Relaxed point defects in C2V2ZnTi (R-3m)

Each is one defect in a periodic cell, named by the atoms that it adds and removes. Nearby atoms may have rearranged, and its site needn't be the most stable one. Unless it was free, the lattice is the bulk crystal's, which may come from another functional.

One interstitial He atom (C28HeTi14V28Zn14, net moment 0.6 μB), relaxed in r2SCAN with the lattice free:
85
Lattice="-7.4537 -2.582 0 13.4167 -2.582 0 22.3611 -4.3034 17.8412" pbc="T T T"
C -4.456 -2.592 0.041
C -1.491 -2.581 0.01
C 1.49 -2.582 0.01
C 4.472 -2.582 0.002
C 7.436 -2.591 0.041
C 10.436 -2.563 0.041
C 13.417 -2.583 0.01
V -0.008 -3.437 1.07
V 2.985 -3.43 1.068
V 5.95 -3.446 1.068
V 8.944 -3.443 1.093
V 11.935 -3.438 1.07
V 1.49 -0.871 1.07
V 4.482 -0.87 1.068
Zn 1.485 -4.285 3.193
Zn 4.466 -4.305 3.193
Zn 7.441 -4.317 3.193
Zn 10.454 -4.308 3.193
Zn 13.417 -4.303 3.192
Zn 2.983 -1.716 3.193
Zn 5.967 -1.726 3.193
V 10.436 -6.024 5.321
V 13.415 -6.024 5.322
V 2.981 -3.443 5.321
V 5.963 -3.444 5.321
V 8.944 -3.443 5.314
V 11.928 -3.442 5.322
V 14.907 -3.445 5.322
C 5.964 -5.163 6.303
C 8.945 -5.164 6.301
C 11.924 -5.164 6.303
C 14.908 -5.166 6.303
C 17.889 -5.164 6.304
C 7.454 -2.582 6.301
C 10.435 -2.582 6.301
Ti 4.472 -4.303 7.684
Ti 7.454 -4.304 7.682
Ti 10.435 -4.303 7.682
Ti 13.417 -4.303 7.682
Ti 16.399 -4.303 7.684
Ti 19.379 -4.304 7.684
Ti 22.361 -4.304 7.682
C 13.417 -6.024 8.903
C 16.398 -6.025 8.899
C 19.38 -6.025 8.899
C 8.944 -3.443 8.898
C 11.927 -3.443 8.903
C 14.907 -3.443 8.903
C 17.889 -3.443 8.899
Ti 8.949 -5.162 10.112
Ti 11.927 -5.163 10.118
Ti 14.906 -5.163 10.118
Ti 17.889 -5.164 10.115
Ti 20.87 -5.168 10.112
Ti 23.848 -5.161 10.112
Ti 13.417 -2.584 10.118
C 17.894 -6.888 11.492
C 20.87 -6.885 11.498
C 10.435 -4.304 11.498
C 13.417 -4.303 11.504
C 16.393 -4.306 11.492
C 19.38 -4.298 11.492
C 22.362 -4.303 11.498
V 13.415 -6.059 12.484
V 16.4 -6.02 12.479
V 19.375 -6.026 12.479
V 22.361 -6.025 12.489
V 25.314 -6.007 12.484
V 14.938 -3.427 12.484
V 17.892 -3.446 12.479
He 26.833 -6.885 13.845
Zn 25.023 -7.882 14.709
Zn 22.301 -7.759 14.651
Zn 19.422 -7.401 14.709
Zn 15.185 -5.373 14.709
Zn 17.889 -5.164 14.658
Zn 23.893 -5.21 14.651
Zn 20.89 -5.105 14.651
V 26.831 -8.603 16.787
V 16.431 -6.041 16.84
V 19.377 -5.989 16.84
V 22.361 -6.025 16.79
V 25.347 -6.025 16.787
V 28.322 -6.029 16.787
V 31.276 -6.045 16.84
